Relaxed structures from a DFT study of a free-standing (101) film of 8 cation layers cut from polar orthorhombic (Pca21) Hf0.5Zr0.5O2; polar axis c, Hf and Zr in alternate planes, with 1 × (O²⁻ added on the positive face and O²⁻ taken off on the negative face) per 37 Å² cell

They can include metastable forms, forms that only their symmetry keeps from distorting, and reference structures, such as a clean host or a free molecule. Many lattices were held, and may come from another functional. Learned potentials proposed many of the starting structures, and made any amorphous part.

A film (8 Hf, 32 O and 8 Zr atoms), relaxed in r2SCAN+rVV10:
48
Lattice="5.0387 0 0 0 7.3042 0 0 0 28.3" pbc="T T F"
O 0.662 6.134 7.02
O 2.336 2.071 7.943
Zr 1.224 4.55 8.08
O 2.828 5.864 8.178
Hf 1.486 0.192 8.261
O 4.513 3.896 8.765
Zr 3.523 2.302 9.632
O 0.577 6.16 9.593
O 0.361 1.394 9.769
O 2.804 0.274 9.889
O 2.16 3.95 9.929
Hf 3.697 5.625 10.033
Zr 1.282 0.353 11.445
O 4.487 4.317 11.454
O 2.706 2.054 11.607
O 2.25 5.694 11.711
Hf 1.352 3.798 11.861
O 4.484 6.984 11.928
O 0.419 2.087 12.655
Zr 3.737 5.679 13.286
O 2.256 0.115 13.455
Hf 3.676 1.739 13.485
O 2.735 3.652 13.543
O 0.56 4.928 13.737
O 4.593 0.171 14.58
Zr 1.408 3.793 15.203
O 2.274 1.77 15.347
O 4.618 2.851 15.338
O 2.842 5.48 15.3
Hf 1.379 7.143 15.303
O 0.504 5.51 16.382
Zr 3.717 1.89 16.864
O 0.451 0.847 17.125
O 2.343 3.62 17.178
Hf 3.748 5.252 17.184
O 2.829 7.166 17.161
O 4.691 3.493 18.064
Zr 1.348 7.293 18.627
O 2.82 1.709 18.93
O 4.71 6.119 18.987
Hf 1.365 3.401 19.144
O 2.25 5.372 19.114
O 0.59 1.487 19.873
Hf 3.843 1.896 20.617
Zr 3.714 5.369 20.558
O 0.045 3.906 20.733
O 2.635 3.511 20.889
O 3.472 0.015 21.28

A film (8 Hf, 32 O and 8 Zr atoms), relaxed in r2SCAN+rVV10:
48
Lattice="5.0387 0 0 0 7.3042 0 0 0 27.9" pbc="T T F"
O 1.585 5.558 6.976
O 2.387 1.993 7.407
O 4.975 1.559 7.503
Zr 1.22 3.655 7.64
Hf 1.331 0.143 7.743
O 4.459 4.058 8.361
Zr 3.717 2.09 9.118
O 2.79 0.103 9.171
O 2.256 3.853 9.349
O 0.318 6.694 9.282
Hf 3.715 5.515 9.65
O 0.444 2.05 10.132
Zr 1.315 0.268 11.105
O 2.756 1.913 11.123
O 4.654 4.655 11.126
O 2.262 5.633 11.138
Hf 1.377 3.615 11.383
O 4.535 0.035 11.861
O 0.443 2.598 12.841
O 2.773 3.712 12.949
O 2.225 0.046 13.001
Zr 3.706 5.673 12.975
Hf 3.658 1.723 13.097
O 0.527 5.354 13.641
O 4.514 0.504 14.479
O 2.295 1.796 14.779
Zr 1.358 3.753 14.786
O 2.831 5.384 14.846
Hf 1.323 7.088 14.946
O 4.517 3.318 15.356
O 0.582 5.658 16.241
Zr 3.695 1.761 16.437
O 2.813 7.066 16.582
O 2.246 3.453 16.738
O 0.534 0.991 16.754
Hf 3.752 5.071 16.797
O 4.593 3.511 17.987
Zr 1.326 7.08 18.12
O 2.81 1.441 18.405
O 4.588 6.238 18.547
O 2.326 5.201 18.554
Hf 1.402 3.273 18.787
O 0.647 1.362 19.581
Hf 3.797 1.366 20.101
Zr 3.847 5.1 20.098
O 2.966 3.168 20.416
O 0.546 4.308 20.352
O 3.376 6.932 20.924
